Relaxed surfaces of SrSAs5Sc5 (P4/mmm)

Miller indices refer to the conventional cell with roughly a = 3.9 Å, c = 16.9 Å. A slab's termination, or an adsorbate's site, needn't be the most stable one. Unless it was free, the lattice is the bulk crystal's, which may come from another functional.

A (001) slab with SSr beyond the crystal's formula (As5S2Sc5Sr2), relaxed in r2SCAN:
14
Lattice="3.934 0 0 0 3.934 0 0 0 32.2275" pbc="T T F"
Sr 0 0 7.709
S 1.967 1.967 7.848
Sc 1.967 1.967 10.644
As 0 0 10.691
Sc 0 0 13.398
As 1.967 1.967 13.378
As 0 0 16.114
Sc 1.967 1.967 16.114
Sc 0 0 18.829
As 1.967 1.967 18.849
As 0 0 21.537
Sc 1.967 1.967 21.583
S 1.967 1.967 24.379
Sr 0 0 24.519

A (001) slab with S2 beyond the crystal's formula (As10S4Sc10Sr2), relaxed in r2SCAN:
26
Lattice="5.5635 0 0 0 5.5635 0 0 0 32.2275" pbc="T T F"
Sr 0 0 7.596
S 2.782 0 8.133
S 0 2.782 8.133
Sc 2.782 0 10.521
Sc 0 2.782 10.521
As 2.782 2.782 10.646
As 0 0 10.744
Sc 0 0 13.381
As 2.782 0 13.388
As 0 2.782 13.388
Sc 2.782 2.782 13.374
As 0 0 16.137
Sc 2.782 0 16.114
Sc 0 2.782 16.114
As 2.782 2.782 16.091
As 2.782 0 18.839
As 0 2.782 18.839
Sc 2.782 2.782 18.846
Sc 0 0 18.854
As 2.782 2.782 21.484
As 0 0 21.581
Sc 2.782 0 21.707
Sc 0 2.782 21.707
S 2.782 0 24.095
S 0 2.782 24.095
Sr 2.782 2.782 24.632
